Relaxed structures: Ba2CuS3

Hydrostatic pressure was applied to Ba2CuS3. The atoms and the lattice relaxed at each pressure.

Ba2CuS3 (P-6), at 1.5 GPa, spin-polarized, relaxed in PBE (VASP):
{"group": "P-6", "cell": {"a": 7.179, "c": 4.558}, "sites": [["Ba", "1c", "1/3", "2/3", 0], ["Ba", "1f", "2/3", "1/3", 0.5], ["Cu", "1b", 0, 0, 0.5], ["S", "3k", 0.0804, 0.3377, 0.5]]}

Ba2CuS3 (P-6), at 3 GPa, spin-polarized, relaxed in PBE (VASP):
{"group": "P-6", "cell": {"a": 7.125, "c": 4.444}, "sites": [["Ba", "1c", "1/3", "2/3", 0], ["Ba", "1f", "2/3", "1/3", 0.5], ["Cu", "1b", 0, 0, 0.5], ["S", "3k", 0.0797, 0.3373, 0.5]]}

Ba2CuS3 (P-6), at 6 GPa, spin-polarized, relaxed in PBE (VASP):
{"group": "P-6", "cell": {"a": 7.05, "c": 4.242}, "sites": [["Ba", "1c", "1/3", "2/3", 0], ["Ba", "1f", "2/3", "1/3", 0.5], ["Cu", "1b", 0, 0, 0.5], ["S", "3k", 0.0763, 0.3353, 0.5]]}
